Relaxed structures from a DFT study of the Ga vacancy at the As core of the 30° Shockley partial in GaAs (F-43m)

They can include metastable forms and reference structures, such as a clean host or a free molecule. Learned potentials proposed many of the starting structures, and made any amorphous part.

The defect in the dipole's cell (As288Ga287, charge -2, net moment 1 μB), relaxed in r2SCAN:
575
Lattice="21.4436 -19.6645 0.9696 20.3312 19.6645 -0.8532 0 0 16.0337" pbc="T T T"
As 12.494 9.405 -0.375
Ga 28.716 10.222 -0.278
As 17.169 6.111 -0.204
As 24.14 6.119 -0.156
Ga 19.488 6.925 -0.163
Ga 26.446 6.934 -0.205
As 19.48 9.384 -0.17
As 26.42 9.384 -0.204
Ga 14.825 10.212 -0.246
Ga 21.797 10.202 -0.158
As 14.858 12.676 -0.211
As 21.809 12.659 -0.119
Ga 17.189 13.487 -0.134
Ga 24.121 13.481 -0.142
As 24.155 15.935 -0.061
As 17.259 15.944 -0.045
Ga 19.592 16.778 -0.015
As 12.77 -0.529 0.093
Ga 26.856 -2.856 0.229
Ga 12.977 -2.933 0.327
As 31.644 -3.58 0.39
Ga 10.724 -6.309 0.489
Ga 31.625 -6.063 0.487
As 10.748 -3.917 0.514
As 8.387 -7.015 0.612
Ga 6.124 -2.889 0.74
Ga 34.003 -2.805 0.859
As 6.178 -0.421 0.873
Ga 3.937 0.441 0.971
As 41.235 -0.423 1.103
Ga 38.945 0.411 1.163
As 4.234 2.885 1.204
As 34.166 -0.363 1.281
Ga 6.606 3.675 1.254
As 6.646 6.138 1.362
Ga 34.489 3.749 1.507
As 34.526 6.19 1.539
Ga 8.998 6.917 1.526
As 11.402 2.771 1.635
Ga 11.33 10.252 1.602
As 32.188 2.996 1.675
As 13.673 6.109 1.694
Ga 29.903 6.995 1.676
As 29.888 9.432 1.702
Ga 13.708 3.637 1.757
Ga 27.67 3.678 1.847
As 27.615 6.133 1.79
Ga 15.996 6.929 1.786
Ga 22.974 6.928 1.848
As 15.994 9.392 1.773
As 22.952 9.381 1.842
Ga 18.318 10.206 1.832
Ga 25.262 10.196 1.809
As 25.259 12.645 1.846
As 9.556 -0.664 1.901
As 30.041 -0.404 1.95
As 18.395 2.846 1.879
As 25.372 2.855 1.902
Ga 20.711 3.657 1.902
As 20.662 6.113 1.85
As 18.341 12.665 1.873
Ga 20.662 13.486 1.896
As 16.189 -0.424 2.043
As 23.207 -0.421 2.034
Ga 18.505 0.394 2.029
Ga 25.507 0.403 2
As 20.718 15.943 1.983
Ga 23.038 16.776 1.968
Ga 11.753 0.355 2.105
As 18.735 -16.789 2.21
Ga 21.05 -15.96 2.176
As 21.037 -3.687 2.181
Ga 16.389 -2.868 2.208
Ga 23.347 -2.872 2.182
As 21.112 -13.504 2.251
Ga 16.499 -12.669 2.314
Ga 23.436 -12.688 2.257
As 16.502 -10.221 2.338
As 23.454 -10.229 2.285
Ga 18.811 -9.406 2.29
Ga 25.78 -9.416 2.325
As 18.788 -6.955 2.271
As 25.769 -6.957 2.299
Ga 21.098 -6.138 2.252
As 14.115 -3.732 2.335
As 28.05 -3.675 2.277
Ga 30.372 -2.817 2.315
Ga 14.156 -6.173 2.367
Ga 28.094 -6.132 2.37
Ga 32.17 0.656 2.375
As 30.452 -10.262 2.47
Ga 11.875 -9.445 2.478
As 11.86 -7.01 2.513
As 32.794 -6.932 2.527
Ga 9.566 -3.046 2.463
Ga 7.231 -6.208 2.633
As 7.249 -3.771 2.696
Ga 35.137 -6.15 2.751
As 35.194 -3.69 2.841
Ga 7.49 0.394 2.802
Ga 37.552 -2.889 2.938
As 2.851 -0.423 2.982
Ga 0.566 0.418 3.04
As 37.796 -0.435 3.149
Ga 35.512 0.368 3.246
As 7.796 2.82 3.262
As 35.618 2.858 3.462
Ga 10.183 3.566 3.572
As 10.162 6.061 3.573
Ga 33.378 6.988 3.567
As 12.492 9.401 3.635
Ga 31.08 3.847 3.69
As 31.047 6.261 3.684
Ga 12.49 6.918 3.675
Ga 28.735 10.222 3.729
As 14.91 2.843 3.816
As 28.835 2.863 3.839
As 17.177 6.118 3.81
As 24.149 6.121 3.849
Ga 19.496 6.93 3.848
Ga 26.455 6.946 3.8
As 19.484 9.388 3.839
As 26.428 9.396 3.803
Ga 14.823 10.215 3.765
As 14.848 12.681 3.8
As 21.899 2.85 3.917
Ga 17.23 3.659 3.874
Ga 24.202 3.666 3.899
Ga 21.801 10.206 3.851
As 21.816 12.664 3.889
Ga 17.181 13.486 3.88
Ga 24.131 13.486 3.868
As 24.185 15.944 3.945
As 19.733 -0.42 4.029
As 26.621 -0.419 4.047
Ga 22.031 0.398 4.02
Ga 28.907 0.383 3.973
As 17.24 15.944 3.976
Ga 19.57 16.775 4.001
Ga 15.049 0.396 4.067
As 22.192 -16.783 4.174
Ga 17.581 -15.964 4.232
Ga 24.525 -15.957 4.183
As 17.571 -3.691 4.208
As 24.528 -3.691 4.21
Ga 19.868 -2.869 4.174
Ga 26.844 -2.863 4.244
As 12.74 -0.445 4.229
As 17.642 -13.506 4.3
As 24.592 -13.499 4.266
Ga 19.954 -12.685 4.263
Ga 26.929 -12.69 4.324
As 19.967 -10.229 4.29
As 26.955 -10.225 4.344
Ga 22.285 -9.412 4.285
As 22.266 -6.957 4.265
Ga 17.628 -6.142 4.277
Ga 24.586 -6.145 4.287
Ga 12.945 -2.889 4.322
As 13.05 -10.245 4.449
Ga 15.352 -9.418 4.36
Ga 29.291 -9.409 4.446
As 15.33 -6.976 4.354
As 29.299 -6.931 4.399
As 31.66 -3.579 4.394
Ga 10.681 -6.154 4.514
Ga 31.63 -6.064 4.492
As 10.648 -3.687 4.548
As 8.386 -6.998 4.621
Ga 6.177 -2.907 4.745
Ga 34.043 -2.843 4.852
As 6.404 -0.442 4.862
Ga 32.255 0.65 4.86
Ga 4.092 0.415 4.96
As 41.164 -0.424 5.135
Ga 38.876 0.414 5.205
As 4.255 2.874 5.205
As 34.381 -0.429 5.276
Ga 6.612 3.672 5.262
As 6.651 6.137 5.362
Ga 34.51 3.753 5.488
Ga 8.997 6.921 5.542
As 32.226 2.976 5.639
As 34.535 6.193 5.551
Ga 11.329 10.255 5.611
As 11.379 2.781 5.701
As 13.67 6.107 5.716
Ga 29.899 7.006 5.715
As 29.889 9.441 5.724
Ga 13.717 3.636 5.794
Ga 27.661 3.684 5.825
As 27.611 6.139 5.799
Ga 15.999 6.928 5.8
As 15.994 9.391 5.781
Ga 18.32 10.204 5.84
Ga 25.268 10.199 5.819
As 30.238 -0.347 5.943
As 18.428 2.854 5.897
As 25.364 2.856 5.911
Ga 20.735 3.666 5.915
As 20.674 6.121 5.859
Ga 22.984 6.933 5.854
As 22.958 9.386 5.851
As 25.261 12.648 5.86
As 18.344 12.663 5.878
Ga 20.665 13.485 5.901
As 16.305 -0.426 6.038
Ga 18.587 0.403 6.025
Ga 25.469 0.402 6.034
As 20.724 15.942 5.982
Ga 23.042 16.781 5.967
As 23.179 -0.422 6.055
As 18.72 -16.787 6.223
Ga 21.038 -15.957 6.188
As 21.036 -3.687 6.194
Ga 16.41 -2.876 6.207
Ga 23.345 -2.872 6.193
As 21.106 -13.501 6.261
Ga 16.507 -12.669 6.323
Ga 23.428 -12.679 6.268
As 23.453 -10.221 6.293
Ga 18.814 -9.406 6.301
Ga 25.781 -9.406 6.335
As 18.788 -6.955 6.285
As 25.776 -6.946 6.306
Ga 21.098 -6.139 6.263
As 14.123 -3.714 6.305
As 28.072 -3.653 6.279
Ga 30.399 -2.78 6.312
Ga 11.639 0.383 6.294
As 16.507 -10.223 6.355
Ga 14.166 -6.162 6.359
Ga 28.104 -6.115 6.372
As 30.452 -10.26 6.477
Ga 11.879 -9.445 6.457
As 11.871 -7.01 6.463
As 32.791 -6.93 6.537
Ga 7.235 -6.21 6.651
As 7.235 -3.772 6.74
Ga 9.538 -3.006 6.664
Ga 35.132 -6.147 6.771
As 35.179 -3.686 6.877
As 2.877 -0.417 6.936
Ga 37.532 -2.878 6.96
Ga 0.591 0.42 7.004
Ga 7.366 0.434 6.979
As 37.715 -0.417 7.206
As 9.533 -0.612 7.286
Ga 35.418 0.445 7.336
As 7.769 2.858 7.292
As 35.602 2.902 7.483
Ga 10.175 3.591 7.647
As 10.155 6.081 7.59
Ga 33.371 6.998 7.576
As 12.494 9.409 7.643
Ga 31.081 3.731 7.676
As 31.067 6.183 7.683
Ga 12.487 6.93 7.694
Ga 28.725 10.231 7.741
As 14.941 2.849 7.832
As 28.807 2.888 7.837
As 17.189 6.13 7.821
Ga 26.452 6.94 7.813
As 19.488 9.394 7.849
As 26.427 9.391 7.813
Ga 14.828 10.215 7.775
As 14.858 12.678 7.806
Ga 28.991 0.443 7.907
As 21.905 2.851 7.934
Ga 17.248 3.675 7.883
Ga 24.207 3.671 7.912
As 24.146 6.124 7.862
Ga 19.506 6.939 7.857
Ga 21.803 10.208 7.86
As 21.811 12.664 7.899
Ga 17.19 13.488 7.885
Ga 24.123 13.482 7.878
As 26.689 -0.406 8.024
Ga 15.215 0.405 8.05
Ga 22.021 0.398 8.048
As 17.259 15.945 7.974
As 24.152 15.936 7.956
Ga 19.593 16.778 8.006
As 19.727 -0.416 8.065
As 22.198 -16.783 8.174
Ga 17.583 -15.96 8.25
Ga 24.531 -15.956 8.184
As 17.565 -3.69 8.224
As 24.536 -3.682 8.217
Ga 19.863 -2.867 8.186
Ga 26.855 -2.854 8.245
As 12.97 -0.445 8.181
As 17.642 -13.503 8.314
As 24.592 -13.499 8.266
Ga 19.955 -12.683 8.276
Ga 26.929 -12.695 8.33
As 19.972 -10.227 8.301
As 26.954 -10.227 8.349
Ga 22.288 -9.409 8.296
As 22.272 -6.953 8.274
Ga 17.62 -6.139 8.288
Ga 24.591 -6.137 8.295
Ga 13.003 -2.903 8.328
Ga 15.34 -9.409 8.367
Ga 29.286 -9.399 8.45
As 15.315 -6.961 8.365
As 29.293 -6.925 8.404
As 31.644 -3.578 8.405
As 13.029 -10.219 8.463
Ga 10.739 -6.29 8.512
Ga 31.624 -6.061 8.501
As 10.769 -3.885 8.536
As 8.4 -7.002 8.63
Ga 6.119 -2.892 8.764
Ga 34.002 -2.804 8.875
As 6.167 -0.421 8.917
Ga 3.927 0.444 9.001
As 41.236 -0.423 9.13
Ga 38.945 0.411 9.184
As 4.231 2.889 9.22
As 34.165 -0.362 9.297
Ga 6.602 3.684 9.298
As 6.643 6.149 9.377
Ga 34.489 3.749 9.525
As 34.527 6.189 9.558
Ga 8.986 6.954 9.55
Ga 11.33 10.263 9.619
As 11.417 2.799 9.71
As 32.188 2.997 9.692
As 13.682 6.128 9.721
Ga 29.906 7.003 9.694
As 29.893 9.442 9.722
As 9.635 -0.601 9.813
Ga 13.726 3.66 9.802
As 27.618 6.139 9.809
Ga 16.005 6.942 9.81
As 16 9.403 9.792
Ga 25.272 10.208 9.827
As 18.422 2.857 9.914
As 25.374 2.858 9.922
Ga 20.729 3.669 9.926
Ga 27.671 3.682 9.865
As 20.674 6.124 9.871
Ga 22.984 6.938 9.866
As 22.962 9.392 9.86
Ga 18.324 10.213 9.851
As 18.346 12.672 9.891
As 25.272 12.659 9.863
Ga 20.667 13.49 9.915
As 30.039 -0.403 9.966
Ga 25.509 0.404 10.019
As 20.725 15.947 10.002
Ga 23.046 16.78 9.992
As 16.289 -0.414 10.103
As 23.21 -0.418 10.057
Ga 18.57 0.406 10.066
As 18.735 -16.789 10.228
Ga 21.048 -15.959 10.195
As 21.039 -3.684 10.203
Ga 16.402 -2.863 10.223
Ga 23.349 -2.869 10.201
Ga 11.856 0.38 10.197
As 21.112 -13.503 10.269
Ga 16.501 -12.668 10.333
Ga 23.435 -12.686 10.278
As 23.454 -10.228 10.303
Ga 18.813 -9.404 10.308
Ga 25.78 -9.413 10.344
As 18.789 -6.953 10.292
As 25.768 -6.955 10.316
Ga 21.099 -6.137 10.27
As 28.049 -3.673 10.293
Ga 30.371 -2.816 10.331
As 16.504 -10.22 10.358
Ga 14.158 -6.137 10.379
Ga 28.093 -6.13 10.385
As 14.116 -3.692 10.35
Ga 32.169 0.656 10.391
As 30.446 -10.236 10.479
Ga 11.877 -9.422 10.499
As 11.864 -6.981 10.541
As 32.795 -6.924 10.541
Ga 9.582 -2.981 10.478
Ga 7.246 -6.188 10.651
As 7.272 -3.748 10.71
Ga 35.138 -6.146 10.768
Ga 7.546 0.432 10.796
As 35.195 -3.687 10.858
Ga 37.553 -2.888 10.956
As 2.864 -0.421 11.017
Ga 0.575 0.419 11.066
As 37.794 -0.434 11.168
Ga 35.511 0.369 11.263
As 7.839 2.855 11.27
As 35.618 2.857 11.479
As 10.156 6.117 11.568
Ga 33.378 6.994 11.583
As 12.496 9.421 11.649
Ga 10.242 3.639 11.69
Ga 31.08 3.849 11.707
As 31.048 6.264 11.7
Ga 12.486 6.943 11.698
Ga 28.74 10.243 11.747
As 14.905 2.842 11.841
As 17.18 6.123 11.829
Ga 26.459 6.955 11.819
As 26.435 9.407 11.821
Ga 14.826 10.225 11.784
As 14.852 12.689 11.817
As 21.904 2.853 11.942
As 28.836 2.864 11.856
Ga 17.211 3.663 11.892
Ga 24.205 3.671 11.92
As 24.153 6.127 11.869
Ga 19.497 6.936 11.866
As 19.489 9.394 11.857
Ga 21.806 10.213 11.868
As 21.826 12.671 11.906
Ga 17.184 13.491 11.898
Ga 24.142 13.497 11.886
Ga 14.971 0.368 12.035
Ga 28.907 0.383 11.992
As 17.243 15.947 11.993
As 24.209 15.955 11.963
Ga 19.574 16.776 12.019
As 19.748 -0.417 12.074
As 26.621 -0.419 12.067
Ga 22.04 0.401 12.052
As 22.193 -16.782 12.191
Ga 24.526 -15.957 12.203
As 17.566 -3.686 12.234
As 24.527 -3.69 12.23
Ga 19.863 -2.868 12.196
Ga 17.582 -15.963 12.25
As 17.642 -13.505 12.319
As 24.594 -13.499 12.284
Ga 19.954 -12.684 12.282
Ga 26.932 -12.688 12.347
As 19.968 -10.227 12.309
Ga 22.285 -9.411 12.304
As 22.266 -6.956 12.284
Ga 17.626 -6.134 12.296
Ga 24.586 -6.144 12.306
Ga 26.844 -2.863 12.263
Ga 12.959 -2.723 12.315
As 26.955 -10.222 12.361
Ga 15.35 -9.404 12.373
As 15.325 -6.96 12.366
As 29.299 -6.925 12.416
As 31.66 -3.577 12.41
As 12.676 -0.303 12.404
As 13.05 -10.237 12.465
Ga 29.29 -9.401 12.466
Ga 10.68 -6.079 12.533
Ga 31.631 -6.061 12.509
As 8.399 -6.974 12.639
As 10.669 -3.604 12.574
Ga 6.207 -2.884 12.767
Ga 34.043 -2.842 12.869
As 6.488 -0.428 12.881
Ga 32.254 0.651 12.876
Ga 4.15 0.415 12.981
As 41.165 -0.423 13.153
Ga 38.876 0.415 13.223
As 4.264 2.876 13.217
As 34.379 -0.428 13.293
Ga 6.623 3.66 13.271
As 6.662 6.133 13.376
Ga 34.51 3.755 13.503
As 11.323 2.558 13.616
As 34.535 6.194 13.565
Ga 9.006 6.934 13.558
Ga 11.33 10.26 13.629
As 32.226 2.976 13.655
As 13.656 6.088 13.719
Ga 29.899 7.009 13.73
As 29.889 9.444 13.74
Ga 13.553 3.598 13.755
Ga 27.661 3.685 13.843
As 27.612 6.14 13.816
Ga 15.976 6.919 13.811
As 15.992 9.387 13.796
Ga 25.271 10.209 13.836
As 18.411 2.85 13.912
As 25.366 2.856 13.93
Ga 20.72 3.664 13.932
As 20.67 6.119 13.876
Ga 22.982 6.935 13.871
As 22.961 9.39 13.867
Ga 18.316 10.203 13.856
As 18.346 12.663 13.895
As 25.274 12.661 13.877
Ga 20.667 13.487 13.917
As 16.253 -0.424 14.035
As 30.238 -0.348 13.96
Ga 18.542 0.398 14.047
As 20.731 15.944 13.998
Ga 23.052 16.782 13.981
As 23.181 -0.423 14.083
Ga 25.471 0.402 14.057
As 18.721 -16.786 14.24
Ga 21.04 -15.957 14.206
As 21.033 -3.687 14.215
Ga 16.378 -2.867 14.226
Ga 23.342 -2.873 14.213
As 21.108 -13.501 14.278
Ga 16.506 -12.664 14.338
Ga 23.431 -12.679 14.286
As 23.455 -10.222 14.311
Ga 18.812 -9.402 14.319
As 18.784 -6.952 14.304
As 25.777 -6.947 14.325
Ga 21.095 -6.138 14.282
As 14.09 -3.695 14.303
As 28.073 -3.655 14.298
Ga 30.4 -2.781 14.33
As 16.504 -10.217 14.369
Ga 25.783 -9.408 14.354
Ga 14.156 -6.134 14.367
Ga 28.105 -6.117 14.393
As 30.452 -10.25 14.496
Ga 11.875 -9.431 14.466
As 11.864 -6.996 14.469
As 32.792 -6.925 14.555
Ga 7.249 -6.177 14.668
Ga 9.569 -2.872 14.712
Ga 35.132 -6.144 14.788
As 7.276 -3.736 14.762
As 35.18 -3.684 14.894
As 2.892 -0.415 14.94
Ga 37.533 -2.876 14.976
Ga 0.601 0.421 15.014
Ga 7.51 0.404 15.018
As 37.712 -0.416 15.222
As 7.778 2.852 15.296
Ga 35.416 0.446 15.352
As 9.757 -0.51 15.452
As 35.602 2.903 15.499
Ga 10.206 3.557 15.495
As 10.16 6.061 15.594
Ga 33.37 6.998 15.588
Ga 31.082 3.73 15.692
As 31.067 6.181 15.697
Ga 12.48 6.923 15.69
As 14.869 2.834 15.796
Ga 28.993 0.442 15.925
As 21.895 2.847 15.949
As 28.808 2.887 15.854
Ga 17.189 3.648 15.882
Ga 24.2 3.666 15.928
As 26.693 -0.408 16.043
Ga 15.035 0.382 15.991
As 19.7 -0.42 16.08
Ga 22.001 0.395 16.067
As 22.203 -16.783 16.19
Ga 24.538 -15.96 16.198
As 17.549 -3.687 16.238
As 24.537 -3.684 16.234
Ga 19.849 -2.869 16.203
Ga 17.583 -15.958 16.266
As 17.641 -13.501 16.329
As 24.598 -13.502 16.282
Ga 19.954 -12.683 16.292
Ga 26.939 -12.702 16.341
As 19.971 -10.227 16.317
Ga 22.288 -9.41 16.313
As 22.272 -6.954 16.291
Ga 17.612 -6.136 16.306
Ga 24.592 -6.139 16.312
As 26.957 -10.232 16.368
Ga 15.336 -9.406 16.381
As 15.307 -6.958 16.371
As 29.295 -6.93 16.427
As 13.027 -10.22 16.47
Ga 29.29 -9.407 16.474
